Relaxed structures from a DFT study of Ge on Ru's site at the basal ⟨a⟩ edge dislocation in Ru (P63/mmc)

They can include metastable forms and reference structures, such as a clean host or a free molecule. Learned potentials proposed many of the starting structures, and made any amorphous part.

The defect in the dipole's cell (GeRu743), relaxed in PBEsol with the first 498 atoms held:
744
Lattice="41.8698 0 0 0.0729 25.5336 2.3305 0 0 9.3219" pbc="T T T"
Ru 9.901 5.577 0.554
Ru 4.471 1.298 0.74
Ru 15.733 1.311 0.733
Ru 7.262 1.406 0.698
Ru 10.095 1.443 0.69
Ru 12.938 1.419 0.696
Ru 4.173 5.471 0.749
Ru 16.022 5.474 0.738
Ru 7.103 5.578 0.681
Ru 13.245 5.621 0.669
Ru 40.768 1.008 0.784
Ru 1.676 1.15 0.764
Ru 18.534 1.159 0.763
Ru 32.416 4.92 0.789
Ru 26.981 4.971 0.786
Ru 35.134 4.976 0.785
Ru 24.264 5.072 0.781
Ru 37.849 5.077 0.781
Ru 21.541 5.201 0.775
Ru 40.57 5.202 0.775
Ru 1.43 5.335 0.768
Ru 18.815 5.339 0.767
Ru 8.628 3.496 1.405
Ru 11.547 3.532 1.365
Ru 0.19 3.17 1.537
Ru 20.036 3.173 1.536
Ru 2.963 3.311 1.514
Ru 17.249 3.324 1.504
Ru 5.788 3.47 1.456
Ru 14.428 3.473 1.461
Ru 31.063 7.032 1.546
Ru 25.691 7.139 1.548
Ru 28.376 7.061 1.546
Ru 33.751 7.065 1.547
Ru 36.436 7.144 1.549
Ru 36.339 11.405 1.531
Ru 38.963 11.541 1.546
Ru 36.548 2.911 1.566
Ru 22.799 3.031 1.552
Ru 39.3 3.033 1.553
Ru 23.013 7.254 1.551
Ru 39.115 7.257 1.551
Ru 20.35 7.39 1.56
Ru 41.782 7.389 1.557
Ru 2.553 7.53 1.575
Ru 17.712 7.539 1.58
Ru 5.15 7.698 1.622
Ru 15.136 7.723 1.636
Ru 20.576 11.691 1.563
Ru 41.578 11.687 1.561
Ru 2.316 11.837 1.58
Ru 17.971 11.848 1.583
Ru 4.92 11.984 1.602
Ru 15.368 11.998 1.605
Ru 7.533 12.089 1.621
Ru 10.146 12.115 1.636
Ru 12.755 12.094 1.623
Ru 41.43 16 1.55
Ru 2.19 16.139 1.56
Ru 18.112 16.15 1.561
Ru 4.835 16.262 1.568
Ru 7.493 16.35 1.574
Ru 15.468 16.273 1.569
Ru 10.153 16.38 1.577
Ru 12.812 16.356 1.575
Ru 7.663 7.888 1.708
Ru 12.62 7.874 1.74
Ru 10.159 7.818 1.769
Ru 11.422 5.6 2.842
Ru 8.68 5.588 2.918
Ru 8.665 1.425 3.028
Ru 11.523 1.447 3.008
Ru 14.332 1.374 3.049
Ru 5.598 5.536 3.048
Ru 39.378 0.937 3.123
Ru 0.287 1.079 3.105
Ru 19.927 1.083 3.104
Ru 3.072 1.224 3.084
Ru 17.135 1.235 3.081
Ru 5.876 1.366 3.051
Ru 33.775 4.941 3.117
Ru 25.622 5.018 3.114
Ru 36.492 5.023 3.114
Ru 22.904 5.135 3.109
Ru 39.209 5.138 3.109
Ru 0.062 5.268 3.103
Ru 20.179 5.269 3.102
Ru 2.804 5.402 3.094
Ru 17.424 5.408 3.087
Ru 14.637 5.551 3.055
Ru 28.409 9.181 3.082
Ru 31.069 9.156 3.08
Ru 33.728 9.185 3.083
Ru 25.753 9.265 3.088
Ru 36.386 9.271 3.089
Ru 23.11 9.389 3.096
Ru 39.031 9.393 3.096
Ru 20.483 9.535 3.108
Ru 41.662 9.532 3.106
Ru 2.405 9.682 3.123
Ru 17.877 9.694 3.126
Ru 38.906 13.695 3.076
Ru 20.646 13.848 3.094
Ru 41.514 13.845 3.095
Ru 2.259 13.991 3.11
Ru 18.035 14.002 3.112
Ru 4.883 14.128 3.126
Ru 15.413 14.139 3.127
Ru 7.516 14.218 3.138
Ru 12.781 14.225 3.141
Ru 10.149 14.255 3.145
Ru 41.309 18.143 3.099
Ru 2.106 18.274 3.105
Ru 18.208 18.285 3.106
Ru 4.784 18.389 3.108
Ru 15.529 18.399 3.109
Ru 7.47 18.469 3.11
Ru 10.157 18.503 3.111
Ru 12.845 18.476 3.11
Ru 41.029 22.362 3.119
Ru 1.918 22.499 3.104
Ru 18.419 22.509 3.104
Ru 4.67 22.621 3.091
Ru 15.664 22.633 3.09
Ru 7.418 22.709 3.08
Ru 10.166 22.745 3.076
Ru 12.916 22.717 3.08
Ru 4.992 9.849 3.151
Ru 15.295 9.866 3.158
Ru 7.577 9.971 3.202
Ru 10.145 9.992 3.228
Ru 12.716 9.982 3.209
Ru 10.095 3.496 3.707
Ru 12.965 3.523 3.729
Ru 4.374 3.387 3.818
Ru 15.847 3.402 3.819
Ru 7.219 3.535 3.766
Ru 6.004 24.78 3.836
Ru 14.339 24.794 3.835
Ru 8.776 24.852 3.818
Ru 11.563 24.857 3.816
Ru 37.924 2.969 3.89
Ru 21.42 3.101 3.875
Ru 40.679 3.101 3.876
Ru 1.574 3.241 3.858
Ru 18.645 3.248 3.851
Ru 29.719 7.038 3.877
Ru 32.407 7.041 3.877
Ru 27.032 7.095 3.877
Ru 35.094 7.098 3.878
Ru 24.351 7.192 3.88
Ru 37.776 7.198 3.88
Ru 21.679 7.32 3.885
Ru 40.451 7.322 3.884
Ru 1.236 7.458 3.894
Ru 19.028 7.463 3.896
Ru 3.858 7.61 3.922
Ru 16.419 7.627 3.931
Ru 37.652 11.47 3.869
Ru 21.881 11.614 3.884
Ru 40.271 11.614 3.884
Ru 1.012 11.762 3.901
Ru 19.273 11.769 3.903
Ru 3.618 11.914 3.922
Ru 16.671 11.926 3.925
Ru 6.225 12.043 3.942
Ru 14.065 12.057 3.946
Ru 40.121 15.926 3.873
Ru 0.873 16.07 3.886
Ru 19.427 16.079 3.886
Ru 3.511 16.205 3.895
Ru 16.792 16.215 3.895
Ru 6.163 16.311 3.901
Ru 14.141 16.321 3.902
Ru 8.823 16.374 3.906
Ru 11.482 16.376 3.906
Ru 0.649 20.329 3.881
Ru 3.369 20.455 3.876
Ru 16.955 20.466 3.876
Ru 6.086 20.557 3.871
Ru 8.803 20.618 3.868
Ru 11.521 20.618 3.868
Ru 14.239 20.567 3.871
Ru 39.541 24.381 3.892
Ru 0.451 24.524 3.873
Ru 19.899 24.53 3.872
Ru 3.228 24.663 3.855
Ru 17.116 24.674 3.852
Ru 6.408 7.809 3.983
Ru 13.884 7.835 4.021
Ru 8.841 12.116 3.961
Ru 11.449 12.112 3.962
Ru 8.9 7.882 4.086
Ru 11.399 7.853 4.086
Ru 10.269 5.571 5.209
Ru 13.051 5.58 5.301
Ru 40.768 1.008 5.445
Ru 1.677 1.151 5.426
Ru 18.533 1.158 5.423
Ru 4.471 1.296 5.399
Ru 15.732 1.314 5.398
Ru 7.263 1.408 5.362
Ru 10.099 1.441 5.35
Ru 12.938 1.415 5.354
Ru 32.417 4.917 5.449
Ru 26.981 4.971 5.446
Ru 35.133 4.976 5.447
Ru 24.264 5.072 5.442
Ru 37.85 5.078 5.442
Ru 21.542 5.2 5.436
Ru 40.57 5.203 5.437
Ru 1.424 5.335 5.429
Ru 18.805 5.34 5.428
Ru 4.2 5.466 5.408
Ru 16.055 5.485 5.403
Ru 6.974 5.611 5.356
Ru 27.08 9.217 5.416
Ru 29.738 9.161 5.411
Ru 32.398 9.161 5.412
Ru 35.058 9.222 5.416
Ru 24.429 9.324 5.422
Ru 37.711 9.328 5.423
Ru 21.794 9.461 5.431
Ru 40.349 9.462 5.431
Ru 1.101 9.605 5.444
Ru 19.177 9.613 5.447
Ru 40.21 13.77 5.416
Ru 0.951 13.918 5.433
Ru 19.341 13.926 5.434
Ru 3.57 14.062 5.449
Ru 0.77 18.21 5.434
Ru 3.444 18.335 5.437
Ru 16.87 18.346 5.438
Ru 6.126 18.435 5.439
Ru 14.188 18.442 5.44
Ru 8.813 18.493 5.441
Ru 11.502 18.498 5.441
Ru 0.54 22.431 5.442
Ru 3.295 22.563 5.428
Ru 17.041 22.574 5.428
Ru 6.044 22.671 5.416
Ru 8.793 22.734 5.408
Ru 11.54 22.739 5.406
Ru 14.29 22.681 5.415
Ru 3.703 9.761 5.466
Ru 16.585 9.782 5.469
Ru 6.28 9.925 5.505
Ru 14.003 9.938 5.516
Ru 16.725 14.076 5.45
Ru 6.198 14.183 5.463
Ru 8.833 14.246 5.474
Ru 14.098 14.19 5.466
Ru 11.465 14.251 5.474
Ru 8.864 9.995 5.552
Ru 11.425 9.997 5.553
Ru 8.654 3.524 6.037
Ru 5.778 3.46 6.131
Ru 11.563 3.492 6.06
Ru 14.411 3.491 6.104
Ru 10.173 24.868 6.145
Ru 36.549 2.911 6.227
Ru 22.8 3.03 6.213
Ru 39.301 3.033 6.214
Ru 0.189 3.17 6.199
Ru 20.034 3.174 6.195
Ru 2.968 3.313 6.171
Ru 17.253 3.323 6.17
Ru 31.063 7.032 6.207
Ru 25.691 7.139 6.209
Ru 28.375 7.061 6.207
Ru 33.75 7.065 6.208
Ru 36.436 7.144 6.209
Ru 23.013 7.254 6.212
Ru 39.115 7.258 6.212
Ru 20.35 7.39 6.219
Ru 41.782 7.389 6.219
Ru 2.556 7.528 6.234
Ru 17.717 7.541 6.242
Ru 36.338 11.404 6.192
Ru 38.963 11.541 6.207
Ru 20.576 11.691 6.224
Ru 41.578 11.687 6.222
Ru 2.316 11.837 6.241
Ru 17.971 11.849 6.244
Ru 41.43 15.999 6.211
Ru 2.19 16.139 6.221
Ru 18.112 16.15 6.222
Ru 4.835 16.262 6.229
Ru 7.493 16.349 6.235
Ru 15.468 16.273 6.23
Ru 10.152 16.38 6.238
Ru 12.812 16.356 6.235
Ru 41.158 20.264 6.215
Ru 2.01 20.394 6.209
Ru 18.316 20.404 6.209
Ru 4.727 20.509 6.204
Ru 15.597 20.52 6.204
Ru 7.445 20.594 6.2
Ru 10.162 20.626 6.198
Ru 12.879 20.6 6.2
Ru 40.931 24.453 6.213
Ru 1.84 24.595 6.194
Ru 18.507 24.604 6.193
Ru 4.617 24.726 6.174
Ru 15.727 24.736 6.174
Ru 7.388 24.823 6.159
Ru 12.949 24.831 6.153
Ru 5.148 7.696 6.282
Ru 15.139 7.734 6.302
Ru 4.92 11.984 6.263
Ru 15.369 11.998 6.266
Ru 7.533 12.088 6.28
Ru 10.145 12.115 6.297
Ru 12.755 12.094 6.286
Ru 10.139 7.82 6.431
Ru 7.669 7.877 6.381
Ru 12.633 7.89 6.387
Ru 8.727 5.606 7.514
Ru 11.46 5.591 7.553
Ru 3.073 1.223 7.745
Ru 17.135 1.237 7.741
Ru 5.872 1.363 7.715
Ru 8.673 1.441 7.674
Ru 11.529 1.432 7.689
Ru 14.325 1.382 7.705
Ru 5.578 5.539 7.727
Ru 14.614 5.551 7.693
Ru 28.409 9.181 7.743
Ru 31.068 9.156 7.74
Ru 33.728 9.184 7.744
Ru 25.753 9.266 7.749
Ru 38.906 13.695 7.737
Ru 7.418 22.709 7.742
Ru 10.167 22.744 7.737
Ru 12.915 22.716 7.74
Ru 39.378 0.937 7.785
Ru 0.286 1.079 7.766
Ru 19.926 1.083 7.765
Ru 33.775 4.941 7.779
Ru 25.622 5.018 7.775
Ru 36.492 5.023 7.775
Ru 22.904 5.135 7.77
Ru 39.209 5.138 7.77
Ru 0.06 5.268 7.764
Ru 20.178 5.269 7.763
Ru 2.807 5.401 7.752
Ru 17.427 5.41 7.752
Ru 36.386 9.271 7.75
Ru 23.109 9.389 7.757
Ru 39.031 9.393 7.757
Ru 20.483 9.535 7.768
Ru 41.662 9.532 7.768
Ru 2.405 9.682 7.783
Ru 17.878 9.694 7.788
Ru 4.992 9.846 7.812
Ru 15.296 9.871 7.82
Ru 20.646 13.849 7.755
Ru 41.515 13.844 7.756
Ru 2.259 13.991 7.771
Ru 18.035 14.002 7.772
Ru 4.883 14.127 7.786
Ru 15.413 14.14 7.789
Ru 7.516 14.219 7.8
Ru 12.781 14.225 7.801
Ru 10.149 14.255 7.806
Ru 41.309 18.143 7.761
Ru 2.105 18.275 7.767
Ru 18.207 18.285 7.767
Ru 4.785 18.389 7.769
Ru 15.53 18.399 7.77
Ru 7.469 18.47 7.771
Ru 10.158 18.503 7.772
Ru 12.845 18.476 7.771
Ru 41.028 22.362 7.781
Ru 1.919 22.499 7.765
Ru 18.419 22.508 7.765
Ru 4.671 22.622 7.751
Ru 15.664 22.633 7.752
Ru 7.572 9.978 7.861
Ru 10.147 9.992 7.889
Ru 12.711 9.979 7.872
Ru 7.233 3.523 8.403
Ru 10.09 3.501 8.373
Ru 12.978 3.547 8.415
Ru 21.419 3.101 8.536
Ru 40.678 3.101 8.538
Ru 1.576 3.241 8.517
Ru 18.647 3.249 8.515
Ru 4.365 3.387 8.488
Ru 15.836 3.402 8.469
Ru 29.719 7.039 8.538
Ru 32.407 7.04 8.538
Ru 27.032 7.094 8.539
Ru 35.094 7.1 8.539
Ru 24.351 7.193 8.541
Ru 37.776 7.197 8.541
Ru 21.679 7.32 8.545
Ru 40.451 7.322 8.545
Ru 37.652 11.469 8.53
Ru 21.881 11.613 8.545
Ru 40.271 11.614 8.545
Ru 40.12 15.926 8.534
Ru 0.873 16.071 8.547
Ru 19.428 16.078 8.547
Ru 0.649 20.33 8.542
Ru 3.37 20.455 8.537
Ru 16.956 20.466 8.537
Ru 6.086 20.557 8.532
Ru 8.803 20.615 8.529
Ru 11.521 20.622 8.529
Ru 14.238 20.566 8.532
Ru 0.45 24.524 8.534
Ru 19.899 24.531 8.533
Ru 3.229 24.663 8.515
Ru 17.116 24.675 8.513
Ru 6.003 24.781 8.498
Ru 8.778 24.85 8.479
Ru 14.338 24.793 8.495
Ru 11.565 24.858 8.479
Ru 37.923 2.969 8.551
Ru 1.237 7.458 8.554
Ru 19.03 7.463 8.559
Ru 3.858 7.607 8.583
Ru 16.42 7.631 8.595
Ru 1.012 11.762 8.562
Ru 19.273 11.769 8.564
Ru 3.618 11.912 8.583
Ru 16.671 11.928 8.587
Ru 6.224 12.047 8.604
Ru 8.841 12.112 8.62
Ru 11.449 12.118 8.625
Ru 14.064 12.053 8.607
Ru 3.511 16.204 8.556
Ru 16.792 16.216 8.557
Ru 6.163 16.312 8.562
Ru 14.141 16.32 8.564
Ru 8.823 16.373 8.567
Ru 11.483 16.377 8.567
Ru 39.541 24.382 8.554
Ru 6.411 7.811 8.66
Ru 13.888 7.837 8.66
Ru 8.905 7.877 8.739
Ru 11.405 7.865 8.753
Ru 27.08 9.218 10.076
Ru 29.738 9.159 10.072
Ru 32.398 9.162 10.073
Ru 35.058 9.221 10.077
Ru 24.429 9.323 10.083
Ru 37.71 9.328 10.084
Ru 21.794 9.461 10.093
Ru 40.349 9.461 10.092
Ru 1.102 9.605 10.105
Ru 19.177 9.613 10.107
Ru 3.701 9.763 10.126
Ru 16.581 9.779 10.133
Ru 40.21 13.77 10.077
Ru 0.951 13.918 10.094
Ru 19.341 13.926 10.095
Ru 3.57 14.063 10.11
Ru 16.725 14.075 10.112
Ru 6.198 14.181 10.124
Ru 8.833 14.248 10.134
Ru 11.465 14.249 10.136
Ru 14.098 14.192 10.126
Ru 0.77 18.21 10.094
Ru 3.444 18.335 10.098
Ru 16.87 18.346 10.099
Ru 6.126 18.434 10.101
Ru 14.188 18.444 10.101
Ru 8.813 18.495 10.102
Ru 11.502 18.497 10.102
Ru 0.54 22.431 10.102
Ru 3.295 22.563 10.089
Ru 17.041 22.575 10.089
Ru 6.044 22.671 10.077
Ru 8.793 22.735 10.068
Ru 11.541 22.739 10.069
Ru 14.289 22.68 10.076
Ru 6.283 9.923 10.167
Ru 14.004 9.938 10.177
Ru 8.863 10.001 10.21
Ru 11.424 9.991 10.218
Ru 4.617 24.724 10.837
Ru 15.725 24.739 10.833
Ru 7.392 24.823 10.816
Ru 12.953 24.833 10.817
Ru 10.167 24.869 10.807
Ru 41.159 20.264 10.876
Ru 2.01 20.394 10.87
Ru 18.316 20.404 10.87
Ru 4.728 20.509 10.865
Ru 15.597 20.52 10.865
Ru 7.445 20.593 10.861
Ru 10.162 20.626 10.859
Ru 12.88 20.6 10.861
Ru 40.932 24.453 10.874
Ru 1.84 24.595 10.855
Ru 18.506 24.604 10.854
Ru 29.665 0.645 0.818
Ru 26.896 0.72 0.812
Ru 32.446 0.663 0.82
Ru 35.222 0.758 0.812
Ru 24.106 0.863 0.798
Ru 37.997 0.877 0.799
Ru 21.319 1.01 0.782
Ru 29.699 4.913 0.783
Ru 28.437 11.307 1.522
Ru 31.07 11.276 1.518
Ru 33.706 11.311 1.525
Ru 25.806 11.396 1.534
Ru 23.185 11.536 1.548
Ru 31.058 15.529 1.459
Ru 28.498 15.556 1.469
Ru 33.638 15.564 1.492
Ru 25.916 15.665 1.511
Ru 36.215 15.705 1.521
Ru 23.336 15.843 1.538
Ru 38.811 15.853 1.54
Ru 28.311 2.804 1.568
Ru 31.052 2.778 1.57
Ru 33.798 2.822 1.568
Ru 25.563 2.897 1.561
Ru 20.733 16.003 1.552
Ru 28.457 13.434 3.045
Ru 31.071 13.403 3.038
Ru 28.569 17.634 2.98
Ru 31.038 17.636 2.951
Ru 33.537 17.67 3.015
Ru 26.056 17.81 3.034
Ru 28.283 0.673 3.145
Ru 33.835 0.711 3.145
Ru 25.501 0.789 3.135
Ru 36.61 0.817 3.135
Ru 22.713 0.937 3.12
Ru 28.342 4.93 3.115
Ru 31.056 4.901 3.116
Ru 33.686 13.449 3.053
Ru 25.847 13.538 3.061
Ru 36.297 13.554 3.063
Ru 23.248 13.689 3.078
Ru 36.058 17.855 3.063
Ru 23.491 17.997 3.084
Ru 38.666 18.003 3.09
Ru 20.863 18.149 3.099
Ru 23.954 22.22 3.138
Ru 38.277 22.226 3.134
Ru 21.177 22.369 3.117
Ru 31.054 0.645 3.151
Ru 29.718 21.918 3.247
Ru 32.656 21.984 3.198
Ru 26.773 22.055 3.175
Ru 35.489 22.093 3.173
Ru 29.784 15.516 3.793
Ru 32.342 15.539 3.798
Ru 27.208 15.601 3.818
Ru 34.93 15.621 3.843
Ru 26.937 2.845 3.895
Ru 29.682 2.78 3.903
Ru 32.425 2.793 3.902
Ru 35.175 2.866 3.896
Ru 24.183 2.962 3.885
Ru 27.12 11.343 3.858
Ru 29.753 11.283 3.852
Ru 32.388 11.288 3.853
Ru 35.023 11.354 3.86
Ru 24.494 11.462 3.87
Ru 24.629 15.756 3.86
Ru 37.513 15.779 3.863
Ru 22.038 15.925 3.875
Ru 25.147 20.06 3.909
Ru 37.079 20.068 3.903
Ru 22.391 20.201 3.888
Ru 39.805 20.195 3.89
Ru 19.672 20.339 3.882
Ru 28.313 24.069 3.939
Ru 31.142 24.06 3.93
Ru 33.972 24.121 3.929
Ru 25.487 24.22 3.906
Ru 36.77 24.251 3.908
Ru 22.683 24.382 3.887
Ru 27.886 19.874 3.987
Ru 34.261 19.962 3.97
Ru 31.502 19.869 4.085
Ru 32.289 17.608 5.306
Ru 27.312 17.687 5.34
Ru 29.787 17.674 5.266
Ru 21.319 1.011 5.443
Ru 29.699 4.909 5.446
Ru 29.765 13.414 5.372
Ru 32.378 13.418 5.377
Ru 27.15 13.476 5.383
Ru 34.993 13.493 5.389
Ru 24.546 13.607 5.399
Ru 37.599 13.624 5.402
Ru 21.946 13.769 5.417
Ru 34.785 17.753 5.364
Ru 24.785 17.91 5.394
Ru 37.358 17.932 5.409
Ru 22.18 18.077 5.423
Ru 39.983 18.071 5.428
Ru 19.537 18.218 5.434
Ru 19.795 22.44 5.441
Ru 26.891 0.727 5.466
Ru 29.668 0.652 5.483
Ru 32.443 0.673 5.482
Ru 35.225 0.765 5.469
Ru 24.105 0.864 5.457
Ru 37.998 0.877 5.46
Ru 28.272 21.929 5.55
Ru 31.187 21.989 5.547
Ru 34.064 22.032 5.533
Ru 25.358 22.141 5.483
Ru 36.888 22.161 5.477
Ru 22.564 22.294 5.457
Ru 39.657 22.294 5.457
Ru 28.496 15.546 6.135
Ru 31.06 15.52 6.13
Ru 28.309 2.804 6.231
Ru 31.053 2.778 6.234
Ru 33.799 2.824 6.231
Ru 25.561 2.9 6.221
Ru 28.437 11.309 6.185
Ru 31.07 11.277 6.182
Ru 33.706 11.316 6.186
Ru 25.806 11.397 6.195
Ru 23.185 11.536 6.208
Ru 33.641 15.557 6.156
Ru 25.913 15.663 6.175
Ru 36.222 15.698 6.185
Ru 23.336 15.843 6.198
Ru 38.812 15.853 6.201
Ru 20.733 16.004 6.213
Ru 35.71 20.002 6.248
Ru 23.772 20.132 6.225
Ru 38.435 20.132 6.226
Ru 21.031 20.271 6.215
Ru 26.909 24.134 6.244
Ru 35.375 24.189 6.246
Ru 24.081 24.305 6.227
Ru 38.16 24.319 6.23
Ru 21.291 24.458 6.209
Ru 26.534 19.982 6.265
Ru 29.719 24.045 6.281
Ru 32.563 24.091 6.264
Ru 29.966 19.899 6.442
Ru 32.681 19.962 6.353
Ru 28.581 17.648 7.599
Ru 31.021 17.654 7.608
Ru 28.461 13.441 7.71
Ru 31.067 13.416 7.707
Ru 33.685 13.444 7.715
Ru 25.848 13.538 7.722
Ru 36.296 13.557 7.726
Ru 23.248 13.689 7.739
Ru 33.529 17.668 7.65
Ru 26.061 17.814 7.698
Ru 36.056 17.861 7.729
Ru 23.494 17.999 7.744
Ru 31.052 0.644 7.815
Ru 28.283 0.674 7.808
Ru 33.836 0.714 7.81
Ru 25.497 0.795 7.795
Ru 36.611 0.817 7.797
Ru 22.712 0.938 7.781
Ru 28.342 4.93 7.776
Ru 31.056 4.906 7.777
Ru 38.663 18.002 7.753
Ru 20.864 18.149 7.76
Ru 26.78 22.057 7.835
Ru 35.493 22.093 7.823
Ru 23.957 22.22 7.802
Ru 38.275 22.228 7.797
Ru 21.177 22.369 7.778
Ru 29.701 21.944 7.926
Ru 32.66 22.036 7.884
Ru 24.182 2.962 8.547
Ru 27.121 11.347 8.519
Ru 29.753 11.285 8.512
Ru 32.387 11.29 8.513
Ru 35.023 11.357 8.521
Ru 24.494 11.462 8.531
Ru 32.35 15.525 8.472
Ru 27.206 15.597 8.485
Ru 29.779 15.55 8.467
Ru 34.927 15.632 8.504
Ru 24.629 15.758 8.519
Ru 37.512 15.777 8.525
Ru 22.039 15.925 8.537
Ru 22.39 20.201 8.55
Ru 19.673 20.339 8.543
Ru 22.683 24.384 8.549
Ru 26.937 2.846 8.558
Ru 29.682 2.773 8.564
Ru 32.425 2.795 8.564
Ru 35.175 2.865 8.558
Ru 27.908 19.868 8.599
Ru 34.265 19.967 8.594
Ru 25.153 20.062 8.57
Ru 37.078 20.071 8.569
Ru 39.804 20.194 8.551
Ru 31.136 24.048 8.608
Ru 28.304 24.095 8.588
Ru 33.986 24.148 8.588
Ru 25.486 24.229 8.564
Ru 36.77 24.255 8.567
Ru 31.494 19.89 8.702
Ru 32.256 17.65 9.948
Ru 29.792 17.81 9.921
Ru 29.764 13.418 10.035
Ru 32.376 13.421 10.043
Ru 27.153 13.48 10.048
Ru 34.992 13.495 10.05
Ru 27.313 17.697 10.001
Ru 34.776 17.775 10.026
Ru 24.547 13.607 10.06
Ru 37.598 13.626 10.064
Ru 21.946 13.769 10.078
Ru 24.784 17.91 10.054
Ru 37.352 17.936 10.072
Ru 22.18 18.076 10.084
Ru 39.983 18.071 10.088
Ru 19.537 18.218 10.094
Ru 25.362 22.149 10.144
Ru 36.892 22.16 10.142
Ru 22.558 22.295 10.118
Ru 39.658 22.295 10.116
Ru 19.796 22.44 10.102
Ru 28.195 21.991 10.178
Ru 31.221 21.957 10.233
Ru 34.085 22.054 10.173
Ru 26.488 19.97 10.924
Ru 35.676 20.019 10.908
Ru 23.77 20.132 10.883
Ru 38.451 20.131 10.887
Ru 21.029 20.271 10.876
Ru 29.723 24.018 10.941
Ru 32.569 24.087 10.927
Ru 26.89 24.155 10.913
Ru 35.379 24.193 10.91
Ru 24.079 24.307 10.886
Ru 38.161 24.318 10.89
Ru 21.29 24.458 10.871
Ru 32.984 19.881 10.99
Ge 29.56 19.958 11.075
